Relaxed surfaces of Li2PtSb (F-43m)

Miller indices refer to the conventional cell with roughly a = 6.3 Å. A slab's termination, or an adsorbate's site, needn't be the most stable one. Unless it was free, the lattice is the bulk crystal's, which may come from another functional.

A (100) slab with Sb2 beyond the crystal's formula (Li12Pt6Sb8), relaxed in r2SCAN+rVV10:
26
Lattice="6.2854 0 0 0 6.2854 0 0 0 23.7081" pbc="T T F"
Li 1.616 1.647 7.142
Li 4.911 4.638 7.141
Sb 5.039 1.775 7.362
Sb 1.488 4.51 7.362
Pt 0.121 0 8.751
Li 3.264 0 8.781
Pt 3.263 3.143 8.751
Sb 1.619 1.644 10.257
Li 4.925 1.662 10.26
Li 1.602 4.624 10.26
Sb 4.908 4.641 10.258
Pt 3.264 0 11.691
Li 0.12 0 11.854
Li 3.263 3.142 11.854
Pt 0.121 3.143 12.018
Li 1.783 1.481 13.449
Li 4.744 4.805 13.448
Sb 4.762 1.498 13.451
Sb 1.765 4.787 13.45
Li 0.121 3.143 14.927
Pt 0.121 0 14.957
Pt 3.263 3.143 14.957
Sb 1.896 1.367 16.346
Sb 4.631 4.918 16.346
Li 4.759 1.496 16.566
Li 1.768 4.79 16.567

A (100) slab with LiSb beyond the crystal's formula (Li9Pt4Sb5), relaxed in r2SCAN+rVV10:
18
Lattice="4.4444 0 0 0 4.4444 0 0 0 26.8508" pbc="T T F"
Li 2.222 0 6.986
Sb 0 2.222 7.173
Li 0 0 8.736
Pt 2.222 2.222 8.682
Li 0 2.222 10.248
Sb 2.222 0 10.273
Pt 0 0 11.841
Li 2.222 2.222 11.867
Li 2.222 0 13.425
Sb 0 2.222 13.425
Li 0 0 14.984
Pt 2.222 2.222 15.009
Sb 2.222 0 16.578
Li 0 2.222 16.603
Li 2.222 2.222 18.115
Pt 0 0 18.168
Sb 0 2.222 19.678
Li 2.222 0 19.865

A (100) slab with Pt3Sb5 beyond the crystal's formula (Li10Pt8Sb10), relaxed in r2SCAN+rVV10:
28
Lattice="6.2854 0 0 0 6.2854 0 0 0 26.8508" pbc="T T F"
Sb 4.206 0.838 7.723
Sb 2.08 5.147 7.723
Li 0 2.994 8.5
Pt 3.143 2.993 8.807
Pt 0 6.135 9.047
Sb 1.692 1.422 10.358
Sb 4.593 4.563 10.358
Li 4.552 1.457 10.489
Li 1.733 4.528 10.488
Pt 0 2.993 11.749
Li 0 6.135 11.917
Pt 3.143 6.135 12.114
Li 1.571 1.575 13.425
Sb 4.714 1.58 13.425
Sb 1.571 4.406 13.425
Li 4.714 4.41 13.425
Pt 0 6.135 14.736
Li 3.143 6.135 14.934
Pt 3.143 2.993 15.102
Li 4.876 1.457 16.362
Li 1.41 4.528 16.362
Sb 1.451 1.422 16.493
Sb 4.835 4.563 16.493
Pt 3.143 6.135 17.803
Pt 0 2.993 18.043
Li 3.142 2.994 18.351
Sb 5.223 0.838 19.127
Sb 1.062 5.147 19.128

A (100) slab with PtSb3 beyond the crystal's formula (Li14Pt8Sb10), relaxed in r2SCAN+rVV10:
32
Lattice="6.2854 0 0 0 6.2854 0 0 0 26.8508" pbc="T T F"
Li 1.593 1.563 7.117
Sb 4.3 1.04 7.485
Sb 2.119 5.125 7.49
Li 6.095 3.331 8.432
Pt 0.053 6.268 8.729
Pt 3.158 3.092 8.778
Sb 1.584 1.539 10.23
Sb 4.677 4.77 10.239
Li 4.688 1.501 10.284
Li 1.631 4.768 10.286
Pt 0.014 3.14 11.791
Li 3.145 3.132 11.79
Li 0.005 6.282 11.885
Pt 3.15 0.004 11.956
Li 1.571 1.597 13.425
Sb 4.714 1.624 13.425
Sb 1.571 4.672 13.425
Li 4.714 4.68 13.425
Pt 6.278 0.004 14.895
Li 3.138 6.282 14.965
Pt 3.129 3.14 15.06
Li 6.283 3.132 15.061
Sb 1.559 1.539 16.621
Li 4.74 1.501 16.567
Li 1.512 4.768 16.565
Sb 4.751 4.77 16.611
Pt 6.27 3.092 18.073
Pt 3.09 6.268 18.122
Li 3.333 3.331 18.419
Sb 5.128 1.04 19.366
Sb 1.023 5.125 19.361
Li 1.55 1.563 19.733

A (100) slab with Li4 beyond the crystal's formula (Li16Pt6Sb6), relaxed in r2SCAN+rVV10:
28
Lattice="6.2854 0 0 0 6.2854 0 0 0 23.7081" pbc="T T F"
Sb 1.571 4.714 6.932
Li 1.571 1.571 7.112
Li 4.714 4.714 7.122
Li 4.714 1.571 7.399
Pt 3.029 3.241 8.728
Pt 0.114 6.188 8.728
Li 0.136 3.274 8.773
Li 3.006 6.154 8.773
Li 4.714 1.571 10.234
Sb 1.571 1.571 10.281
Sb 4.714 4.714 10.257
Li 1.571 4.714 10.405
Li 0 0.026 11.854
Pt 3.143 0.03 11.854
Pt 0 3.113 11.854
Li 3.143 3.116 11.854
Li 4.714 4.714 13.303
Sb 4.714 1.571 13.427
Li 1.571 1.571 13.474
Sb 1.571 4.714 13.451
Li 6.149 3.274 14.935
Li 3.279 6.154 14.935
Pt 3.256 3.241 14.98
Pt 6.172 6.188 14.98
Li 1.571 1.571 16.309
Li 4.714 1.571 16.596
Li 1.571 4.714 16.586
Sb 4.714 4.714 16.776
